Relaxed structures from a DFT study of one Bi atom on free-standing monolayer 1H-WS2 with one S vacancy in the upper face

They can include metastable forms and reference structures, such as a clean host or a free molecule. Learned potentials proposed many of the starting structures, and made any amorphous part.

A slab (BiS53W27, net moment 1 μB), relaxed in r2SCAN+rVV10:
81
Lattice="14.2655 8.2362 0 -14.2655 8.2362 0 0 0 17" pbc="T T F"
S 1.578 2.733 6.616
S 4.751 2.744 6.616
S -1.592 2.756 6.607
S -9.509 5.489 6.601
S -6.342 5.495 6.597
S -3.175 5.502 6.597
S -0.002 5.488 6.608
S 3.169 5.481 6.611
S 6.343 5.487 6.612
S 9.52 5.497 6.622
S -11.099 8.237 6.606
S -7.927 8.242 6.605
S -4.757 8.247 6.603
S -1.587 8.242 6.602
S 1.585 8.229 6.602
S 4.757 8.225 6.604
S 7.928 8.231 6.608
S 11.101 8.237 6.626
S -6.339 10.989 6.612
S -3.168 10.992 6.612
S -0.004 10.98 6.606
S 3.175 10.97 6.596
S 6.342 10.975 6.597
S 9.505 10.981 6.601
S -1.577 13.74 6.629
S 1.591 13.715 6.601
S 14.251 8.233 6.664
W -1.594 0.954 8.198
W -6.345 3.664 8.16
W -3.182 3.675 8.161
W -0.02 3.661 8.177
W 3.164 3.656 8.178
W 6.34 3.66 8.177
W -7.923 6.407 8.163
W -4.759 6.414 8.162
W -1.59 6.412 8.165
W 1.584 6.404 8.17
W 4.754 6.4 8.173
W 7.925 6.406 8.177
W 11.098 6.415 8.192
W -12.684 9.131 8.169
W -9.511 9.147 8.173
W 0.001 9.148 8.166
W 3.172 9.143 8.164
W 6.34 9.148 8.166
W -6.342 9.155 8.171
W -3.17 9.156 8.17
W 9.503 9.157 8.172
W -4.754 11.9 8.179
W -1.581 11.896 8.177
W 1.594 11.883 8.162
W 4.759 11.889 8.16
W 0.045 14.628 8.189
W 3.166 14.629 8.169
S 1.564 2.734 9.735
S -4.765 2.757 9.728
S -1.608 2.785 9.749
S -6.341 5.493 9.725
S -3.178 5.503 9.727
S -0.006 5.498 9.732
S 3.166 5.489 9.737
S 6.338 5.489 9.74
S 9.507 5.491 9.745
S -11.097 8.216 9.735
S -7.923 8.232 9.733
S -4.756 8.239 9.731
S -1.585 8.238 9.73
S 1.587 8.234 9.73
S 4.755 8.233 9.731
S 7.921 8.239 9.736
S 11.083 8.251 9.749
S -9.513 10.977 9.738
S -6.341 10.981 9.739
S -3.167 10.982 9.739
S 0.007 10.974 9.731
S 3.179 10.971 9.726
S 6.341 10.981 9.726
S -1.571 13.731 9.744
S 1.616 13.697 9.745
S 4.762 13.719 9.725
Bi 14.232 8.23 10.404

A slab (BiS53W27, net moment 1 μB), relaxed in r2SCAN+rVV10:
81
Lattice="14.2655 8.2362 0 -14.2655 8.2362 0 0 0 17" pbc="T T F"
S -4.754 2.77 6.612
S -1.578 2.751 6.628
S 1.585 2.769 6.621
S 4.758 2.77 6.599
S -9.517 5.517 6.615
S -6.338 5.509 6.608
S -3.165 5.502 6.615
S -0.001 5.502 6.62
S 3.166 5.518 6.604
S 6.334 5.516 6.596
S 9.506 5.511 6.599
S -4.75 8.249 6.605
S -11.089 8.258 6.615
S -7.918 8.253 6.601
S -1.582 8.251 6.611
S 1.581 8.26 6.611
S 4.746 8.266 6.605
S 7.914 8.261 6.599
S 11.084 8.258 6.601
S -6.339 10.999 6.596
S -3.17 10.996 6.602
S 0.002 11.006 6.615
S 3.161 11.012 6.614
S 6.334 11.009 6.608
S -1.588 13.744 6.603
S 1.574 13.764 6.624
S 0.008 0.031 6.665
W 1.616 0.945 8.203
W -6.344 3.681 8.172
W -3.17 3.676 8.181
W 0.013 3.677 8.189
W 3.18 3.691 8.168
W 6.344 3.685 8.159
W -11.09 6.445 8.184
W -7.921 6.428 8.171
W -4.753 6.422 8.173
W -1.585 6.423 8.179
W 1.585 6.43 8.175
W 4.753 6.432 8.165
W 7.917 6.428 8.16
W 11.088 6.429 8.168
W 12.654 9.135 8.182
W -9.495 9.177 8.164
W -6.335 9.171 8.163
W -3.17 9.168 8.17
W -0.003 9.172 8.176
W 3.165 9.178 8.174
W 6.333 9.176 8.167
W 9.497 9.17 8.167
W -4.759 11.914 8.162
W -1.593 11.915 8.17
W 1.58 11.925 8.182
W 4.751 11.921 8.176
W -0.038 14.669 8.175
S -1.578 2.746 9.742
S -4.763 2.762 9.736
S 4.768 2.773 9.727
S -9.505 5.514 9.739
S -6.34 5.511 9.736
S -3.17 5.508 9.742
S 0.003 5.516 9.743
S 3.175 5.518 9.733
S 6.339 5.513 9.725
S 9.499 5.508 9.724
S 11.064 8.24 9.743
S -7.915 8.259 9.73
S -4.755 8.255 9.732
S -1.588 8.257 9.739
S 1.583 8.26 9.739
S 4.752 8.26 9.732
S 7.913 8.254 9.728
S -6.34 11.002 9.725
S -3.179 10.999 9.73
S -0.007 11.004 9.738
S 3.167 11.008 9.741
S 6.337 11.002 9.736
S -1.613 13.744 9.739
S 1.575 13.772 9.739
S 1.609 2.785 9.752
S -11.058 8.266 9.751
Bi 0.023 0.044 10.404

A slab (BiS53W27, net moment 1 μB), relaxed in r2SCAN+rVV10:
81
Lattice="14.2655 8.2362 0 -14.2655 8.2362 0 0 0 17" pbc="T T F"
Bi -0.047 16.442 5.617
S -1.618 2.744 8.186
S 1.585 2.724 8.201
S -3.187 5.491 8.248
S -0.011 5.49 8.236
S 9.506 5.489 8.242
S -11.113 8.248 8.2
S 7.915 8.233 8.249
S 14.246 8.226 8.177
S 11.085 8.252 8.197
S -3.179 10.977 8.25
S -0.01 10.969 8.245
S 3.16 10.969 8.248
S 9.493 10.981 8.244
S -1.577 13.713 8.198
S 1.566 13.702 8.187
S 4.749 13.719 8.235
S 4.746 2.741 8.253
S -6.351 5.489 8.253
S 3.163 5.48 8.251
S 6.331 5.484 8.258
S -7.938 8.237 8.251
S -4.768 8.236 8.262
S -1.598 8.234 8.253
S 1.577 8.23 8.254
S 4.747 8.227 8.262
S -6.351 10.978 8.258
S 6.331 10.973 8.253
W -1.555 0.929 9.714
W -12.745 9.111 9.724
W 0.028 14.666 9.715
W -3.173 3.647 9.798
W -0.021 3.625 9.765
W 3.146 3.639 9.804
W 6.328 3.655 9.82
W -7.943 6.405 9.809
W -4.766 6.401 9.819
W -1.596 6.396 9.808
W 1.574 6.392 9.81
W 4.744 6.394 9.822
W 7.925 6.405 9.812
W 11.123 6.424 9.77
W -9.542 9.142 9.804
W -6.357 9.149 9.822
W -0.009 9.146 9.814
W 3.159 9.146 9.819
W 6.336 9.145 9.82
W 9.515 9.149 9.797
W -3.178 9.152 9.82
W -4.757 11.899 9.812
W -1.586 11.905 9.798
W 1.572 11.903 9.799
W 4.74 11.894 9.808
W 7.915 11.893 9.814
W 3.13 14.644 9.765
S -1.558 2.683 11.338
S 1.519 2.662 11.329
S -11.2 8.221 11.331
S 11.177 8.246 11.322
S -1.537 13.796 11.322
S 1.545 13.785 11.339
S 4.726 2.73 11.373
S -0.012 5.449 11.352
S -6.358 5.488 11.378
S -3.172 5.472 11.373
S 3.148 5.465 11.376
S 6.339 5.486 11.381
S 9.541 5.51 11.355
S -7.959 8.231 11.376
S -4.766 8.234 11.383
S -1.592 8.226 11.377
S 1.572 8.224 11.378
S 4.746 8.229 11.383
S 7.939 8.233 11.375
S -6.346 10.984 11.382
S -3.166 10.997 11.375
S -0.009 10.991 11.368
S 3.152 10.991 11.373
S 6.327 10.982 11.377
S 9.513 10.971 11.368
S 4.713 13.738 11.352

A slab (BiS53W27, net moment 1 μB), relaxed in r2SCAN+rVV10:
81
Lattice="14.2655 8.2362 0 -14.2655 8.2362 0 0 0 17" pbc="T T F"
Bi 0.004 1.915 5.327
S -0.001 16.469 8.386
S -4.759 2.747 8.537
S -1.6 2.729 8.487
S 1.598 2.729 8.487
S 4.757 2.747 8.537
S -6.341 5.49 8.546
S -3.174 5.484 8.541
S -0.001 5.49 8.524
S 3.172 5.484 8.541
S 6.339 5.49 8.546
S 9.508 5.488 8.526
S -7.93 8.239 8.54
S -1.588 8.234 8.546
S 1.585 8.234 8.546
S 7.927 8.239 8.54
S -11.106 8.253 8.484
S 11.104 8.253 8.484
S -6.341 10.979 8.546
S -3.166 10.98 8.541
S -0.001 10.976 8.537
S 3.164 10.98 8.541
S 6.338 10.979 8.546
S -1.563 13.722 8.488
S 1.561 13.722 8.488
S 4.755 13.724 8.526
S -4.757 8.234 8.552
S 4.754 8.234 8.552
W -1.515 0.875 9.998
W 1.513 0.875 9.997
W -0.001 14.72 10.004
W -3.162 3.64 10.095
W -0.001 3.623 10.053
W 3.16 3.64 10.095
W 6.338 3.658 10.107
W -7.936 6.408 10.1
W -4.755 6.4 10.111
W -1.585 6.394 10.1
W 1.583 6.394 10.1
W 4.752 6.4 10.111
W 7.934 6.408 10.1
W -9.534 9.151 10.09
W -6.347 9.15 10.11
W -3.168 9.154 10.111
W -0.001 9.15 10.106
W 3.166 9.154 10.111
W 6.345 9.15 10.11
W 9.532 9.151 10.09
W -4.748 11.901 10.1
W -1.574 11.912 10.091
W 1.572 11.912 10.091
W 4.746 11.901 10.1
W 7.925 11.894 10.107
W -3.14 14.657 10.053
W 3.138 14.657 10.053
S -1.536 2.658 11.611
S 1.534 2.658 11.611
S -0.001 5.446 11.644
S 9.546 5.51 11.644
S -11.197 8.236 11.608
S 11.195 8.236 11.608
S 4.717 13.747 11.644
S -1.538 13.81 11.611
S 1.535 13.81 11.611
S -6.35 5.49 11.668
S -3.16 5.468 11.665
S 3.158 5.468 11.665
S 6.348 5.49 11.668
S -7.953 8.236 11.663
S -4.757 8.235 11.673
S -1.583 8.226 11.668
S 1.581 8.227 11.668
S 4.755 8.235 11.673
S 7.95 8.236 11.663
S -9.525 10.971 11.662
S -6.336 10.986 11.668
S -3.158 11 11.664
S -0.001 10.995 11.662
S 3.156 11 11.664
S 6.334 10.986 11.668
S 9.523 10.971 11.662

A slab (BiS53W27, net moment 1 μB), relaxed in r2SCAN+rVV10:
81
Lattice="14.2655 8.2362 0 -14.2655 8.2362 0 0 0 17" pbc="T T F"
Bi 0.002 12.875 5.371
S -0.001 0.043 8.339
S -1.599 2.771 8.444
S 1.596 2.771 8.444
S -11.105 8.3 8.444
S 11.103 8.3 8.444
S -1.568 13.77 8.441
S 1.566 13.77 8.441
S -4.76 2.792 8.494
S 4.757 2.792 8.494
S -9.51 5.537 8.484
S -6.341 5.537 8.503
S -3.173 5.53 8.498
S -0.001 5.537 8.484
S 3.171 5.53 8.498
S 6.338 5.537 8.503
S 9.507 5.537 8.484
S -7.929 8.285 8.498
S -4.756 8.281 8.509
S -1.587 8.28 8.503
S 1.584 8.28 8.503
S 4.754 8.281 8.509
S 7.927 8.285 8.498
S -6.341 11.026 8.503
S -3.167 11.026 8.495
S -0.001 11.019 8.494
S 3.164 11.026 8.495
S 6.338 11.026 8.503
W -1.515 0.918 9.957
W 1.512 0.918 9.957
W -3.162 3.685 10.048
W -0.001 3.67 10.011
W 3.159 3.685 10.048
W -11.127 6.47 10.015
W 11.124 6.47 10.015
W -9.533 9.197 10.048
W 9.53 9.197 10.048
W -1.574 11.96 10.044
W 1.571 11.96 10.044
W -0.001 14.763 9.95
W -6.34 3.705 10.063
W 6.338 3.705 10.063
W -4.754 6.446 10.068
W -1.585 6.44 10.058
W 1.582 6.44 10.058
W 4.751 6.446 10.068
W -7.935 6.455 10.058
W 7.932 6.455 10.058
W -6.346 9.197 10.067
W -3.168 9.2 10.067
W -0.001 9.196 10.067
W 3.165 9.2 10.067
W 6.344 9.197 10.067
W -4.748 11.949 10.056
W 4.746 11.949 10.056
S -1.536 2.703 11.567
S 1.534 2.703 11.567
S -4.742 2.782 11.619
S 4.74 2.782 11.619
S -6.349 5.537 11.626
S -3.16 5.512 11.621
S -0.001 5.492 11.602
S 3.158 5.512 11.621
S 6.346 5.537 11.626
S -9.547 5.557 11.602
S 9.545 5.557 11.602
S -11.196 8.282 11.569
S -7.951 8.283 11.621
S -4.756 8.281 11.629
S -1.584 8.273 11.626
S 1.582 8.273 11.626
S 4.753 8.281 11.629
S 7.948 8.283 11.621
S 11.194 8.282 11.569
S -6.336 11.033 11.625
S -3.156 11.048 11.619
S -0.001 11.045 11.618
S 3.154 11.048 11.619
S 6.333 11.033 11.625
S -1.535 13.856 11.566
S 1.532 13.856 11.566
